Relaxed structures from a DFT study of these cases:
- an O vacancy with 2 N in place of 2 O beside it near the interface of amorphous SiO2 on amorphous InGaZnO4
- an O vacancy near the interface of amorphous SiO2 on amorphous InGaZnO4

They can include metastable forms and reference structures, such as a clean host or a free molecule. Learned potentials proposed many of the starting structures, and made any amorphous part.

A periodic cell (Ga20In20N2O147Si35Zn20, charge -2), relaxed in r2SCAN:
244
Lattice="11 0 0 0 11 0 0 0 26.3236" pbc="T T T"
O 6.769 4.396 0.011
O 4.795 10.411 0.119
O 6.924 1.672 0.403
O 4.654 3.201 0.415
N 7.654 9.454 0.421
In 4.855 5.317 0.499
O 1.627 7.54 0.531
Zn 8.964 2.041 0.607
Zn 0.38 5.986 0.611
Ga 6.476 10.923 0.823
O 2.084 2.715 0.875
O 2.14 10.561 0.879
O 9.45 6.195 1.044
O 10.259 9.159 1.106
In 8.76 7.886 1.917
Ga 0.994 8.847 1.902
O 8.998 3.232 2.107
In 1.912 1.116 2.281
Zn 2.652 4.044 2.32
O 0.873 4.894 2.258
O 4.202 5.327 2.554
O 6.035 10.815 2.588
Zn 4.554 9.459 2.711
Ga 10.569 3.691 2.904
O 2.671 8.549 2.868
O 5.973 2.89 3.141
O 10.906 7.625 3.114
O 0.734 10.369 3.185
O 0.372 2.103 3.33
O 3.492 0.015 3.403
Zn 7.821 2.508 3.449
O 3.069 2.612 3.557
Zn 3.636 7.003 3.63
Ga 5.51 4.569 3.716
O 8.111 8.602 3.749
O 6.953 5.683 3.949
In 5.042 1.267 4.044
Zn 0.658 6.032 3.997
Zn 7.353 10.332 3.972
O 5.081 8.235 4.213
Ga 2.217 9.925 4.212
O 8.535 0.873 4.252
O 10.254 4.583 4.543
In 10.622 0.664 4.685
O 2.395 6.172 4.869
Zn 6.772 7.438 4.881
In 9.912 8.255 4.866
Ga 2.549 2.254 5.285
O 4.728 4.604 5.41
In 8.293 4.983 5.45
O 6.109 10.931 5.363
O 1.729 0.62 5.462
O 7.234 3.152 5.592
O 2.665 9.062 5.738
O 10.623 9.891 5.833
O 8.578 7.005 5.945
O 4.264 1.945 5.975
Zn 4.96 9.328 5.959
O 0.189 7.012 6.104
Ga 3.133 5.048 6.233
O 10.095 1.899 6.345
O 1.84 3.626 6.345
Zn 10.825 3.702 6.324
In 7.902 1.268 6.39
Ga 1.881 7.584 6.517
Ga 5.59 3.517 6.716
O 6.166 7.959 6.909
O 9.424 4.789 7.335
In 1.973 10.528 7.299
O 3.023 6.439 7.414
Ga 9.969 6.656 7.516
O 8.15 10.512 7.487
O 6.586 4.926 7.638
O 4.217 10.162 7.609
Ga 4.513 0.976 7.699
O 6.129 1.849 7.663
Zn 10.018 9.873 7.691
O 4.012 3.965 7.92
Ga 7.496 8.821 7.853
O 2.752 1.308 8.244
O 1.552 8.636 8.193
Zn 5.589 6.598 8.287
O 9.201 8.156 8.344
Zn 10.369 1.704 8.364
O 0.311 0.031 8.525
O 8.487 2.226 8.49
Ga 2.399 3.094 8.456
Ga 7.947 4.037 8.604
O 0.563 3.264 8.806
O 0.336 6.182 8.789
Ga 6.83 1.46 9.435
In 2.267 6.963 9.392
O 4.342 7.614 9.481
O 6.811 9.068 9.573
O 5.041 0.708 9.73
Ga 10.752 4.694 9.661
In 4.746 9.603 9.726
Zn 4.849 4.137 9.829
O 6.625 3.303 9.946
O 8.92 4.884 9.965
Zn 0.924 9.643 9.987
O 3.15 3.06 10.262
O 6.248 6.062 10.445
O 3.433 5.582 10.601
O 2.834 10.114 10.744
In 8.366 9.582 10.826
O 7.686 0.688 10.895
In 3.141 1.13 10.934
O 10.312 10.288 10.885
O 1.377 8.002 11.103
Ga 7.899 5.844 11.225
O 0.515 4.979 11.333
Ga 4.753 6.733 11.297
O 9.773 2.514 11.429
Zn 2.341 4.266 11.525
O 8.96 7.286 11.658
Ga 10.569 0.882 11.795
In 7.744 2.701 11.789
O 1.268 1.586 11.956
O 4.748 8.488 12.037
In 0.122 6.901 12.341
O 5.721 2.505 12.365
Zn 10.584 3.825 12.615
O 7.603 4.658 12.616
In 2.68 8.929 12.698
O 7.554 9.458 12.763
O 3.601 1.099 13.038
O 4.547 5.708 13.085
O 9.93 0.066 13.408
O 2.164 6.86 13.412
Zn 7.905 0.227 13.534
Si 5.102 1.522 13.53
O 2.428 4.154 13.464
Zn 8.502 7.91 13.52
Ga 5.756 9.191 13.494
O 5.928 0.12 13.654
O 10.226 5.489 13.651
O 10.392 8.391 13.698
O 1.369 10.159 13.767
In 5.929 4.207 13.878
Si 3.093 5.611 13.888
In 1.894 2.002 13.969
O 8.208 2.095 13.992
Si 10.829 9.888 14.132
O 10.856 2.684 14.16
O 6.664 7.758 14.394
O 4.076 9.203 14.489
O 5.077 2.511 14.784
Si 9.449 2.532 14.961
Si 9.748 5.431 15.189
O 8.656 6.627 15.44
O 9.071 4.008 15.539
O 6.341 5.292 15.52
O 3.402 5.619 15.483
Si 7.004 6.715 15.605
O 10.38 10.024 15.703
O 2.098 1.99 15.96
O 0.041 5.642 16.129
Si 4.047 9.665 16.051
O 9.694 1.539 16.215
O 5.37 10.564 16.273
O 2.742 10.492 16.499
O 7.896 10.721 16.467
Si 9.492 10.993 16.633
O 4.424 3.71 17.046
Si 3.594 5.069 16.991
O 6.636 7.383 17.03
Si 2.471 0.979 17.125
O 4.195 8.416 17.055
Si 6.515 0.149 17.221
O 6.322 1.749 17.386
O 2.104 4.855 17.619
Si 0.605 5.456 17.614
Si 5.234 7.464 17.839
Si 4.975 2.496 17.924
O 3.789 1.397 17.997
O 4.43 6.077 17.954
O 1.28 0.893 18.22
O 9.917 10.746 18.167
O 0.641 6.948 18.253
O 10.611 4.52 18.491
O 6.476 10.495 18.702
Si 10.923 0.672 19.037
O 10.108 2.045 19.295
O 5.699 8.036 19.288
O 5.371 3.072 19.395
O 2.65 8.122 19.564
Si 1.236 7.34 19.687
Si 10.387 3.553 19.765
Si 5.896 9.549 19.864
O 4.395 9.965 20.34
O 0.252 10.973 20.447
O 1.483 5.991 20.532
O 0.216 8.327 20.458
O 3.172 3.893 20.556
O 0.706 3.496 20.683
Si 4.772 3.826 20.677
O 9.184 4.099 20.712
O 5.254 5.372 20.81
Si 3.362 8.835 20.844
Si 1.826 4.539 21.133
O 6.819 9.625 21.171
Si 0.617 9.662 21.301
O 4.06 7.66 21.721
O 2.194 9.584 21.67
O 5.167 3.033 22.02
Si 5.016 6.399 22.041
Si 8.905 3.885 22.297
O 6.475 6.922 22.423
O 7.75 2.785 22.472
O 6.129 0.72 22.634
O 1.897 4.734 22.733
O 10.826 9.683 22.681
Si 6.784 10.244 22.69
O 8.906 7.857 22.793
Si 6.277 2.288 22.916
O 8.422 5.263 23.013
O 10.268 3.485 23.057
O 8.353 10.435 23.087
Si 7.829 6.751 23.248
O 4.356 5.557 23.279
Si 9.444 9.284 23.371
O 6.024 9.326 23.738
Si 2.886 5.215 23.906
O 6.007 2.642 24.463
Si 10.639 3.562 24.646
O 2.386 6.582 24.612
O 0.859 2.537 24.896
O 7.536 6.81 24.851
O 9.716 9.127 24.936
O 2.986 3.979 24.967
O 10.88 5.074 25.221
O 2.901 9.225 25.158
O 3.045 1.107 25.271
O 9.217 3.212 25.391
Si 2.338 2.568 25.6
In 6.116 8.408 25.55
Si 2.859 7.682 25.743
In 8.615 5.208 25.819
Si 3.221 10.617 25.988
Si 6.079 2.904 26.061
O 9.616 0.453 26.295
N 4.462 7.274 26.267
Si 9.322 9.911 26.305

A periodic cell (Ga20In20N2O147Si35Zn20, charge -1, net moment 1 μB), relaxed in r2SCAN:
244
Lattice="11 0 0 0 11 0 0 0 26.3236" pbc="T T T"
O 6.78 4.398 0.018
O 4.812 10.402 0.12
O 6.931 1.67 0.426
O 4.669 3.202 0.427
N 7.669 9.441 0.432
In 4.851 5.307 0.475
O 1.636 7.538 0.545
Zn 8.971 2.047 0.602
Zn 0.372 5.991 0.612
Ga 6.489 10.915 0.829
O 2.102 2.717 0.888
O 2.159 10.553 0.894
O 9.429 6.207 1.025
O 10.287 9.183 1.09
In 8.807 7.911 1.902
Ga 1.02 8.866 1.886
O 9.005 3.216 2.122
In 1.924 1.117 2.286
Zn 2.653 4.046 2.328
O 0.868 4.893 2.261
O 4.21 5.321 2.546
O 6.034 10.799 2.593
Zn 4.552 9.456 2.724
Ga 10.573 3.683 2.91
O 2.68 8.547 2.877
O 5.971 2.871 3.148
O 10.898 7.628 3.102
O 0.742 10.369 3.185
O 0.383 2.1 3.34
O 3.494 0.012 3.418
Zn 7.82 2.491 3.445
O 3.072 2.612 3.565
Zn 3.638 6.994 3.632
Ga 5.503 4.551 3.713
O 8.112 8.59 3.723
O 6.944 5.664 3.949
Zn 0.653 6.032 3.993
Zn 7.353 10.319 3.974
In 5.047 1.254 4.057
O 5.087 8.221 4.224
Ga 2.216 9.924 4.223
O 8.533 0.86 4.256
O 10.25 4.577 4.545
In 10.623 0.661 4.685
O 2.393 6.156 4.858
Zn 6.774 7.423 4.881
In 9.905 8.245 4.857
Ga 2.55 2.243 5.29
O 4.723 4.594 5.407
In 8.288 4.969 5.446
O 6.114 10.913 5.367
O 1.727 0.608 5.47
O 7.231 3.143 5.588
O 2.662 9.052 5.742
O 10.603 9.883 5.816
O 8.567 6.994 5.912
O 4.265 1.934 5.977
Zn 4.964 9.314 5.974
O 0.183 7.006 6.089
Ga 3.13 5.043 6.231
O 10.095 1.894 6.342
O 1.839 3.618 6.341
Zn 10.825 3.697 6.33
In 7.908 1.268 6.396
Ga 1.869 7.58 6.521
Ga 5.585 3.513 6.718
O 6.176 7.957 6.927
O 9.42 4.789 7.32
In 1.981 10.52 7.309
O 3.004 6.43 7.411
Ga 9.972 6.644 7.508
O 8.157 10.51 7.483
O 6.588 4.923 7.629
O 4.216 10.156 7.614
Ga 4.511 0.971 7.71
O 6.128 1.845 7.659
Zn 10.024 9.862 7.685
O 4.008 3.959 7.915
Ga 7.497 8.83 7.87
O 2.745 1.307 8.235
O 1.535 8.631 8.186
Zn 5.621 6.6 8.324
O 9.202 8.144 8.313
Zn 10.363 1.697 8.369
O 0.308 0.025 8.518
O 8.485 2.232 8.48
Ga 2.392 3.091 8.451
Ga 7.94 4.038 8.608
O 0.555 3.266 8.793
O 0.34 6.173 8.774
Ga 6.82 1.47 9.432
In 2.264 6.965 9.391
O 4.336 7.62 9.477
O 6.819 9.075 9.589
O 5.029 0.71 9.724
Ga 10.75 4.695 9.66
In 4.747 9.603 9.748
Zn 4.837 4.126 9.835
O 6.619 3.31 9.941
O 8.918 4.903 9.947
Zn 0.908 9.647 9.998
O 3.135 3.058 10.255
O 6.247 6.077 10.428
O 3.434 5.579 10.588
O 2.824 10.117 10.737
O 7.672 0.694 10.876
In 3.123 1.133 10.941
In 8.348 9.609 10.872
O 10.297 10.307 10.881
O 1.37 8.003 11.094
Ga 7.896 5.846 11.222
O 0.51 4.986 11.328
Ga 4.75 6.731 11.3
O 9.759 2.521 11.424
Zn 2.334 4.27 11.523
O 8.946 7.295 11.661
Ga 10.556 0.894 11.811
In 7.732 2.679 11.807
O 1.255 1.597 11.954
O 4.748 8.498 12.023
In 0.118 6.908 12.345
O 5.704 2.506 12.352
Zn 10.568 3.836 12.612
O 7.593 4.653 12.601
In 2.678 8.933 12.703
O 7.56 9.472 12.807
O 3.587 1.1 13.033
O 4.545 5.713 13.07
O 9.916 0.069 13.414
O 2.165 6.865 13.399
Si 5.088 1.525 13.522
O 2.426 4.16 13.455
Zn 8.498 7.9 13.537
Ga 5.748 9.191 13.5
O 5.914 0.126 13.648
Zn 7.895 0.216 13.659
O 10.224 5.499 13.65
O 10.39 8.397 13.694
O 1.361 10.168 13.75
In 5.924 4.209 13.878
Si 3.092 5.615 13.882
In 1.886 2.013 13.974
O 8.2 2.103 14.004
O 10.846 2.691 14.149
Si 10.826 9.894 14.132
O 6.634 7.74 14.377
O 4.064 9.204 14.48
O 5.063 2.517 14.773
Si 9.448 2.547 14.967
Si 9.745 5.447 15.19
O 8.643 6.642 15.418
O 9.07 4.023 15.539
O 6.343 5.282 15.52
O 3.406 5.618 15.473
Si 6.987 6.714 15.599
O 10.383 10.033 15.704
O 2.082 1.996 15.962
Si 4.036 9.667 16.047
O 0.028 5.667 16.136
O 9.701 1.552 16.214
O 5.367 10.557 16.259
O 7.891 10.744 16.416
O 2.733 10.499 16.485
Si 9.49 0.005 16.628
O 4.42 3.709 17.042
Si 3.589 5.067 16.985
O 6.621 7.388 17.018
O 4.182 8.418 17.049
Si 2.457 0.981 17.124
Si 6.513 0.149 17.203
O 6.31 1.745 17.377
O 2.096 4.847 17.602
Si 0.602 5.462 17.619
Si 5.222 7.467 17.834
Si 4.965 2.494 17.924
O 4.419 6.079 17.946
O 3.776 1.398 17.994
O 1.262 0.883 18.214
O 9.887 10.759 18.166
O 0.659 6.948 18.265
O 10.605 4.528 18.496
O 6.5 10.482 18.677
Si 10.907 0.673 19.039
O 10.104 2.053 19.304
O 5.695 8.038 19.281
O 5.367 3.067 19.394
O 2.668 8.137 19.563
Si 1.266 7.335 19.695
Si 10.381 3.562 19.771
Si 5.908 9.552 19.849
O 4.412 9.984 20.327
O 0.232 10.959 20.442
O 1.544 5.983 20.528
O 0.242 8.308 20.479
O 3.169 3.832 20.587
O 0.696 3.508 20.693
Si 4.772 3.817 20.68
O 9.183 4.109 20.728
O 5.207 5.379 20.792
Si 3.377 8.859 20.84
Si 1.837 4.526 21.141
O 6.831 9.629 21.158
Si 0.627 9.66 21.3
O 4.073 7.689 21.728
O 2.208 9.614 21.661
O 5.21 3.054 22.027
Si 5.009 6.408 22.026
Si 8.921 3.885 22.313
O 6.486 6.901 22.391
O 7.783 2.772 22.501
O 6.139 0.72 22.639
O 1.901 4.732 22.744
O 10.843 9.675 22.686
Si 6.796 10.244 22.677
O 8.911 7.85 22.786
Si 6.301 2.285 22.924
O 10.289 3.496 23.069
O 8.431 5.255 23.054
O 8.364 10.431 23.079
Si 7.827 6.751 23.236
O 4.361 5.576 23.282
Si 9.453 9.277 23.359
O 6.038 9.32 23.726
Si 2.896 5.219 23.907
O 6.023 2.632 24.475
O 2.395 6.578 24.629
Si 10.655 3.57 24.655
O 7.519 6.822 24.841
O 0.875 2.547 24.916
O 9.712 9.117 24.929
O 3.006 3.989 24.983
O 10.886 5.085 25.232
O 2.912 9.22 25.171
O 3.057 1.108 25.291
O 9.231 3.223 25.401
In 6.117 8.414 25.536
Si 2.355 2.574 25.61
In 8.614 5.222 25.778
Si 2.869 7.678 25.755
Si 3.236 10.614 25.994
Si 6.095 2.902 26.069
O 9.605 0.459 26.275
N 4.474 7.274 26.286
Si 9.331 9.915 26.288

A periodic cell (Ga20In20N2O147Si35Zn20, charge +1, net moment 1 μB), relaxed in r2SCAN:
244
Lattice="11 0 0 0 11 0 0 0 26.3236" pbc="T T T"
O 6.786 4.383 0.029
N 4.502 7.26 0.003
O 9.62 0.452 0.102
O 6.902 1.644 0.394
N 7.681 9.416 0.44
O 4.72 10.349 0.363
O 4.672 3.213 0.489
In 4.87 5.298 0.486
Zn 8.929 2.059 0.615
Zn 0.379 5.967 0.611
O 1.658 7.493 0.573
Ga 6.499 10.892 0.844
O 2.076 2.683 0.905
O 2.054 10.507 0.908
O 9.431 6.176 1.063
O 10.312 9.127 1.058
In 8.855 7.901 1.924
Ga 1.04 8.89 1.85
O 9.028 3.204 2.158
In 1.886 1.104 2.3
Zn 2.682 4.023 2.305
O 0.891 4.878 2.283
O 4.223 5.323 2.566
Zn 4.535 9.5 2.587
O 6.086 10.843 2.624
Ga 10.592 3.68 2.94
O 2.669 8.552 2.873
O 10.885 7.632 3.125
O 6.01 2.879 3.192
O 0.729 10.375 3.217
O 3.486 0.013 3.391
O 0.425 2.127 3.438
Zn 7.843 2.456 3.453
O 3.114 2.61 3.562
Zn 3.657 7.017 3.61
Ga 5.515 4.557 3.724
O 8.136 8.595 3.737
In 5.039 1.254 4.033
O 6.955 5.678 3.965
Zn 0.673 6.043 3.973
Zn 7.354 10.316 4.007
O 5.1 8.269 4.155
Ga 2.227 9.91 4.214
O 8.548 0.853 4.304
O 10.255 4.594 4.566
In 10.638 0.653 4.735
O 2.402 6.197 4.864
Zn 6.762 7.446 4.852
In 9.919 8.247 4.884
Ga 2.559 2.255 5.273
O 4.739 4.622 5.417
In 8.303 4.994 5.446
O 6.098 10.938 5.386
O 1.759 0.62 5.494
O 7.241 3.173 5.651
O 2.702 9.055 5.743
O 10.69 9.857 5.84
Zn 4.943 9.329 5.936
O 4.283 1.956 5.984
O 8.566 7.018 5.953
O 0.182 6.998 6.121
Ga 3.135 5.057 6.22
O 1.848 3.625 6.333
Zn 10.828 3.708 6.346
In 7.889 1.282 6.421
O 10.077 1.911 6.372
Ga 1.878 7.581 6.5
Ga 5.587 3.522 6.722
O 6.162 7.968 6.89
O 9.392 4.79 7.335
In 2.017 10.521 7.309
O 8.232 10.462 7.339
O 3 6.432 7.414
Ga 9.973 6.645 7.542
O 4.24 10.177 7.623
Ga 4.543 0.984 7.683
O 6.14 1.867 7.73
O 6.555 4.919 7.696
Zn 10.073 9.848 7.702
Ga 7.506 8.843 7.798
O 3.999 3.964 7.898
O 1.529 8.634 8.177
O 2.79 1.306 8.292
Zn 5.616 6.635 8.306
Zn 10.363 1.695 8.363
Ga 2.386 3.101 8.422
O 9.185 8.146 8.37
O 0.35 0.05 8.502
O 8.474 2.21 8.568
Ga 7.944 4.033 8.607
O 0.552 3.272 8.756
O 0.322 6.162 8.808
In 2.257 6.966 9.379
O 4.33 7.658 9.454
O 6.838 9.196 9.507
Ga 6.817 1.492 9.56
Ga 10.763 4.662 9.702
O 5.067 0.714 9.807
Zn 4.826 4.152 9.769
In 4.763 9.624 9.757
O 6.596 3.339 10.027
O 8.919 4.882 9.965
Zn 0.921 9.635 9.976
O 3.123 3.084 10.238
O 6.293 6.209 10.387
O 3.495 5.591 10.538
O 2.818 10.104 10.717
O 10.232 10.285 10.727
In 3.063 1.131 10.809
In 8.418 9.34 10.807
O 7.721 0.811 11.072
O 1.383 8.008 11.093
Ga 7.917 5.914 11.167
O 0.59 4.994 11.315
Ga 4.762 6.785 11.258
O 9.878 2.627 11.382
Zn 2.447 4.301 11.55
Ga 10.458 0.887 11.636
O 8.996 7.325 11.619
In 7.868 2.869 11.816
O 1.212 1.437 11.862
O 4.746 8.53 12.012
In 0.177 6.878 12.357
O 5.729 2.624 12.489
O 7.575 4.798 12.592
Zn 10.88 3.784 12.689
In 2.685 8.967 12.696
O 7.513 9.393 12.701
O 3.59 1.085 12.924
O 4.521 5.808 13.046
Zn 7.861 0.279 13.183
O 9.892 0.053 13.265
O 2.373 4.274 13.439
O 2.16 6.971 13.446
Si 5.054 1.466 13.465
Ga 5.747 9.174 13.514
O 5.916 0.121 13.611
O 10.27 5.464 13.621
Zn 8.506 7.911 13.564
O 10.406 8.409 13.624
In 5.923 4.402 13.829
O 1.323 10.243 13.793
In 1.714 1.472 13.926
O 8.212 2.107 13.877
Si 3.064 5.682 13.89
Si 10.748 9.915 14.08
O 10.88 2.569 14.177
O 6.653 7.784 14.449
O 4.043 9.24 14.474
O 5.101 2.587 14.658
Si 9.417 2.498 14.911
Si 9.769 5.41 15.157
O 9.062 3.992 15.447
O 8.675 6.627 15.365
O 6.364 5.301 15.539
O 3.455 5.65 15.462
Si 7.032 6.729 15.646
O 10.262 10.039 15.62
O 2.387 1.842 15.766
O 0.031 5.599 16.127
Si 4.033 9.62 16.076
O 9.567 1.516 16.175
O 5.316 10.582 16.265
O 2.714 10.386 16.596
O 7.83 10.651 16.557
Si 9.411 10.974 16.631
O 4.425 3.663 16.954
Si 3.613 5.051 16.965
O 4.261 8.335 17.005
Si 2.505 0.941 17.083
O 6.702 7.337 17.097
Si 6.451 0.128 17.266
O 6.281 1.737 17.375
O 2.119 4.83 17.569
Si 0.608 5.41 17.615
Si 4.949 2.497 17.932
Si 5.269 7.412 17.869
O 1.195 1.052 18.013
O 3.763 1.394 18.018
O 4.474 6.013 17.951
O 9.946 10.729 18.125
O 0.622 6.895 18.258
O 10.643 4.448 18.49
O 6.346 10.503 18.751
Si 10.952 0.688 18.961
O 10.087 2.005 19.323
O 5.669 8.017 19.317
O 5.328 3.12 19.376
O 2.603 8.026 19.618
Si 1.151 7.306 19.713
Si 10.398 3.51 19.786
Si 5.808 9.531 19.915
O 0.458 10.965 20.3
O 0.134 8.345 20.417
O 4.299 9.903 20.387
O 3.165 4.037 20.527
O 1.304 5.978 20.616
O 0.72 3.438 20.708
Si 4.754 3.867 20.677
O 9.196 4.078 20.727
O 5.335 5.372 20.863
Si 3.297 8.75 20.902
Si 1.784 4.543 21.159
O 6.721 9.619 21.233
Si 0.59 9.671 21.243
O 2.119 9.461 21.746
O 4.031 7.597 21.779
O 5.092 3.03 22.01
Si 5.031 6.375 22.095
Si 8.89 3.883 22.304
O 7.688 2.836 22.497
O 6.46 6.959 22.518
O 10.691 9.848 22.546
O 6.055 0.75 22.655
Si 6.677 10.266 22.738
O 1.905 4.691 22.767
O 8.907 7.897 22.802
Si 6.213 2.317 22.919
O 8.456 5.283 23.029
O 10.243 3.455 23.079
O 8.234 10.447 23.17
O 4.386 5.506 23.33
Si 7.86 6.769 23.255
Si 9.401 9.355 23.338
O 5.89 9.401 23.825
Si 2.909 5.154 23.928
O 5.942 2.667 24.477
Si 10.629 3.525 24.657
O 2.426 6.51 24.679
O 0.844 2.494 24.928
O 7.589 6.827 24.874
O 9.764 9.217 24.895
O 2.995 3.915 24.999
O 2.924 9.178 25.216
O 10.871 5.037 25.255
O 3.049 1.053 25.354
O 9.201 3.195 25.408
In 6.151 8.36 25.533
Si 2.321 2.521 25.621
In 8.628 5.201 25.794
Si 2.89 7.63 25.781
Si 6.07 2.899 26.069
Si 3.195 10.563 26.058
Si 9.349 9.915 26.295

A periodic cell (Ga20In20N2O147Si35Zn20, charge +1, net moment 1 μB), relaxed in r2SCAN:
244
Lattice="11 0 0 0 11 0 0 0 26.3236" pbc="T T T"
O 6.721 4.622 0.006
N 4.384 7.5 0.146
Si 9.04 9.685 0.129
O 8.308 0.123 0.419
O 6.628 2.001 0.462
O 4.5 3.627 0.468
O 1.516 7.559 0.54
N 7.661 8.636 0.503
Zn 8.674 2.076 0.607
Zn 0.442 5.819 0.564
Ga 6.369 0.225 0.726
In 4.954 5.641 0.703
O 2.076 2.584 0.778
O 2.31 10.53 0.86
O 9.52 6.006 1.009
O 10.185 9.235 1.18
Ga 0.986 8.773 1.958
Zn 2.817 3.918 2.141
In 8.922 7.598 2.057
O 9.054 3.086 2.171
O 0.984 4.795 2.228
In 1.995 1.044 2.262
O 6.1 10.618 2.401
O 4.258 5.329 2.666
Zn 4.588 9.328 2.668
Ga 10.655 3.601 2.876
O 2.684 8.458 2.895
O 10.901 7.533 3.127
O 6.01 2.804 3.16
O 0.801 10.302 3.154
O 0.46 2.024 3.327
O 3.581 10.914 3.37
O 3.142 2.534 3.497
Zn 7.871 2.468 3.552
Zn 3.662 6.96 3.748
O 8.177 8.533 3.732
Ga 5.563 4.489 3.755
O 7.018 5.61 3.92
Zn 7.399 10.274 3.87
Zn 0.718 5.926 4.006
In 5.07 1.191 4.056
O 5.145 8.165 4.217
Ga 2.281 9.878 4.219
O 8.583 0.78 4.266
O 10.303 4.514 4.501
In 10.679 0.614 4.683
O 2.411 6.111 4.922
Zn 6.817 7.375 4.907
In 9.936 8.214 4.92
Ga 2.597 2.211 5.246
O 6.144 10.831 5.265
O 1.806 0.552 5.418
O 4.78 4.564 5.432
In 8.349 4.928 5.453
O 7.307 3.094 5.554
O 2.723 8.989 5.732
O 10.718 9.839 5.812
O 8.582 6.946 5.897
O 4.31 1.903 5.95
Zn 5.004 9.273 5.976
O 0.21 6.957 6.095
O 10.152 1.847 6.332
O 1.878 3.572 6.291
Zn 10.881 3.65 6.344
Ga 3.182 4.985 6.286
In 7.977 1.226 6.406
Ga 1.91 7.524 6.527
Ga 5.628 3.468 6.733
O 6.212 7.916 6.941
O 9.476 4.748 7.297
In 2.025 10.47 7.291
O 3.055 6.395 7.438
O 8.234 10.419 7.37
Ga 10.036 6.586 7.54
O 6.171 1.793 7.629
O 6.641 4.878 7.601
O 4.261 10.13 7.602
Ga 4.534 0.944 7.715
Zn 10.091 9.798 7.691
O 4.031 3.909 7.908
Ga 7.538 8.792 7.882
O 2.762 1.277 8.183
O 1.554 8.592 8.16
O 9.244 8.091 8.29
Zn 10.398 1.652 8.384
Zn 5.657 6.581 8.357
O 8.518 2.196 8.46
Ga 2.418 3.043 8.471
O 0.353 10.988 8.501
Ga 7.974 4.004 8.616
O 0.579 3.238 8.767
O 0.4 6.117 8.775
Ga 6.825 1.462 9.44
In 2.296 6.962 9.407
O 4.36 7.624 9.489
O 6.869 9.108 9.584
O 5.035 0.71 9.707
Ga 10.789 4.654 9.683
In 4.782 9.598 9.78
O 6.64 3.297 9.922
Zn 4.855 4.105 9.871
O 8.953 4.917 9.914
Zn 0.93 9.663 10.027
O 3.148 3.035 10.258
O 6.271 6.079 10.401
O 3.478 5.556 10.58
O 2.846 10.121 10.745
O 7.676 0.692 10.868
In 8.365 9.62 10.932
O 10.306 10.344 10.863
In 3.139 1.128 10.996
O 1.382 8.008 11.081
Ga 7.923 5.846 11.209
O 0.542 4.98 11.335
Ga 4.778 6.728 11.314
O 9.765 2.535 11.408
Zn 2.368 4.267 11.541
O 8.947 7.311 11.654
Ga 10.566 0.912 11.835
In 7.737 2.65 11.841
O 1.267 1.615 11.966
O 4.774 8.51 12.017
O 5.694 2.518 12.337
In 0.137 6.921 12.351
Zn 10.563 3.851 12.614
O 7.601 4.649 12.576
In 2.695 8.94 12.731
O 7.584 9.479 12.855
O 3.592 1.117 13.07
O 4.568 5.732 13.067
O 9.916 0.074 13.415
O 2.185 6.877 13.377
Si 5.103 1.543 13.53
O 2.458 4.177 13.469
Ga 5.756 9.202 13.518
O 5.927 0.14 13.627
O 10.219 5.517 13.632
Zn 8.507 7.887 13.56
O 10.401 8.407 13.69
O 1.362 10.178 13.747
Zn 7.904 0.203 13.779
In 5.952 4.229 13.895
Si 3.115 5.638 13.89
In 1.889 2.041 14
O 8.208 2.112 14.013
O 10.847 2.704 14.137
Si 10.829 9.903 14.144
O 6.613 7.742 14.384
O 4.068 9.22 14.484
O 5.104 2.536 14.778
Si 9.458 2.569 14.974
Si 9.747 5.472 15.179
O 8.64 6.667 15.391
O 9.076 4.048 15.528
O 6.352 5.295 15.542
O 3.419 5.677 15.477
Si 6.986 6.734 15.613
O 10.366 10.048 15.71
O 2.056 2.018 15.984
O 0.029 5.708 16.115
Si 4.041 9.703 16.052
O 9.723 1.576 16.217
O 5.36 10.623 16.223
O 7.884 10.806 16.402
O 2.726 10.52 16.483
Si 9.491 0.035 16.643
O 4.361 3.747 17.04
Si 3.579 5.136 17.001
O 6.65 7.416 17.034
Si 2.443 0.995 17.138
O 4.223 8.474 17.07
Si 6.493 0.213 17.186
O 6.291 1.807 17.376
O 2.082 4.981 17.621
Si 0.572 5.555 17.616
Si 4.933 2.538 17.916
Si 5.253 7.509 17.854
O 3.769 1.417 17.993
O 4.448 6.121 17.958
O 1.257 0.89 18.237
O 0.565 7.058 18.235
O 9.875 10.801 18.187
O 10.589 4.606 18.495
O 6.457 10.531 18.652
Si 10.89 0.733 19.053
O 10.09 2.122 19.272
O 5.717 8.085 19.306
O 5.308 3.116 19.394
O 2.602 8.162 19.569
Si 1.15 7.446 19.674
Si 10.343 3.629 19.757
Si 5.871 9.62 19.838
O 4.363 10.001 20.313
O 0.202 0.082 20.497
O 3.088 4.062 20.458
O 1.326 6.093 20.525
O 0.162 8.457 20.46
Si 4.672 3.884 20.644
O 0.63 3.583 20.725
O 9.111 4.158 20.696
O 5.246 5.391 20.849
Si 3.332 8.876 20.832
Si 1.748 4.659 21.097
O 6.779 9.798 21.155
Si 0.603 9.763 21.323
O 4.033 7.702 21.732
O 2.184 9.647 21.672
O 4.932 3.045 22.003
Si 4.992 6.44 22.048
Si 8.814 3.989 22.271
O 6.459 6.98 22.42
O 7.523 3.063 22.495
O 1.872 4.877 22.695
O 10.863 9.769 22.749
Si 6.811 10.419 22.658
O 6.09 0.859 22.772
Si 6.095 2.452 22.936
O 8.872 8.043 22.868
O 8.527 5.418 23.039
O 8.395 10.664 22.966
O 10.111 3.414 23.05
Si 7.824 6.882 23.233
O 4.353 5.617 23.331
Si 9.421 9.492 23.361
O 6.2 9.419 23.74
Si 2.885 5.164 23.9
O 5.785 2.886 24.473
Si 10.523 3.442 24.616
O 2.873 3.798 24.789
O 2.43 6.436 24.818
O 7.501 6.885 24.838
O 0.695 2.368 24.891
O 9.594 9.485 24.973
O 2.999 1.048 25.136
O 2.883 9.187 25.1
O 10.823 4.949 25.19
O 9.112 3.123 25.409
Si 2.219 2.46 25.481
In 5.951 8.451 25.458
In 8.613 5.249 25.671
Si 2.793 7.694 25.804
Si 3.256 10.601 25.873
Si 5.872 3.222 26.042
O 4.903 10.478 26.175
